Relaxed structures: C2/m As2Te3(001) on I-42d CuGaS2(110)

4 cells of As2Te3(001) on 3 of CuGaS2(110), with [110] along [1-10]; the film is strained by +1.9% and −1.9% in the plane and +0.1% along its normal. The learned potential PET-MAD placed the film on the substrate, for up to three pairs of terminations. DFT then relaxed up to 6 Å on each side of the interface, with the rest of the substrate held and the rest of the film rigid, and the same atoms of each slab alone.

The strained slab of C2/m As2Te3(001) alone (48 As and 72 Te atoms), relaxed in r2SCAN+rVV10:
120
Lattice="4.3727 6.0972 0 -14.9392 6.0972 0 0 0 43.2" pbc="T T F"
As 1.254 2.235 7.385
As -11.044 5.284 7.386
As -1.387 5.284 7.388
As -4.029 8.332 7.384
Te -0.62 0.639 8.203
Te -3.261 3.687 8.206
Te -5.903 6.736 8.202
Te -8.544 9.784 8.205
Te -8.933 4.424 8.867
Te 0.724 4.424 8.868
Te -11.575 7.473 8.867
Te -1.919 7.474 8.867
As -1.357 2.693 10.163
As -13.656 5.744 10.163
As -4 5.745 10.163
As -6.64 8.79 10.163
Te -5.9 4.152 11.301
Te -8.542 7.2 11.301
Te 1.114 7.2 11.301
Te -11.184 10.249 11.301
Te 0.75 1.834 11.884
Te -11.549 4.882 11.882
Te -1.893 4.883 11.881
Te -4.533 7.932 11.885
As -3.826 3.279 13.017
As -6.467 6.328 13.017
As 3.189 6.328 13.017
As -9.109 9.377 13.017
Te -8.464 4.639 14.479
Te 1.192 4.639 14.479
Te -11.105 7.687 14.479
Te -1.449 7.687 14.479
Te -1.818 2.34 14.95
Te -4.46 5.389 14.95
Te -7.101 8.438 14.95
Te -9.743 11.486 14.95
As -6.319 3.823 15.977
As -8.961 6.872 15.977
As 0.695 6.872 15.977
As -11.602 9.92 15.977
As 0.547 1.68 17.221
As -2.095 4.729 17.221
As -4.737 7.777 17.221
As -7.378 10.826 17.221
Te -3.948 3.163 18.262
Te -6.589 6.212 18.262
Te 3.067 6.212 18.262
Te -9.231 9.261 18.262
Te -9.596 3.916 18.715
Te 0.06 3.916 18.715
Te -12.237 6.964 18.715
Te -2.581 6.964 18.715
As -1.934 2.236 20.186
As -4.576 5.285 20.186
As -7.218 8.334 20.186
As -9.859 11.382 20.186
Te -6.511 3.657 21.284
Te -9.153 6.706 21.284
Te 0.503 6.706 21.284
Te -11.794 9.755 21.284
Te 0.123 1.348 21.918
Te -2.519 4.396 21.918
Te -5.161 7.445 21.918
Te -7.802 10.493 21.918
As -4.455 2.774 23.014
As -7.097 5.822 23.014
As 2.559 5.823 23.014
As -9.738 8.871 23.014
Te -9.093 4.133 24.476
Te 0.563 4.133 24.476
Te -11.735 7.182 24.476
Te -2.079 7.182 24.476
Te -2.447 1.835 24.948
Te -5.089 4.884 24.948
Te -7.731 7.932 24.948
Te -10.372 10.981 24.948
As -6.948 3.317 25.974
As -9.59 6.366 25.974
As 0.066 6.366 25.974
As -12.232 9.415 25.974
As -0.083 1.175 27.218
As -2.724 4.223 27.218
As -5.366 7.272 27.218
As -8.007 10.32 27.218
Te -4.577 2.658 28.259
Te -7.218 5.707 28.259
Te 2.438 5.707 28.259
Te -9.86 8.755 28.259
Te -0.569 3.41 28.712
Te -12.867 6.459 28.712
Te -3.211 6.459 28.712
Te -5.852 9.508 28.712
As -2.564 1.731 30.184
As -5.205 4.78 30.184
As -7.847 7.828 30.184
As -10.489 10.877 30.184
Te -7.155 3.176 31.293
Te -9.797 6.225 31.293
Te -0.141 6.225 31.293
Te -12.438 9.274 31.293
Te -0.503 0.848 31.928
Te -3.144 3.896 31.928
Te -5.786 6.945 31.928
Te -8.428 9.994 31.928
As -5.066 2.297 33.039
As -7.708 5.346 33.039
As 1.948 5.346 33.039
As -10.349 8.394 33.039
Te -0.139 3.614 34.422
Te -12.436 6.662 34.422
Te -2.78 6.662 34.422
Te -5.422 9.711 34.422
Te -3.156 1.322 35.003
Te -5.798 4.371 35.003
Te -8.439 7.42 35.003
Te -11.081 10.468 35.003
As 1.994 2.783 35.856
As -10.304 5.832 35.856
As -0.648 5.832 35.856
As -3.289 8.88 35.856
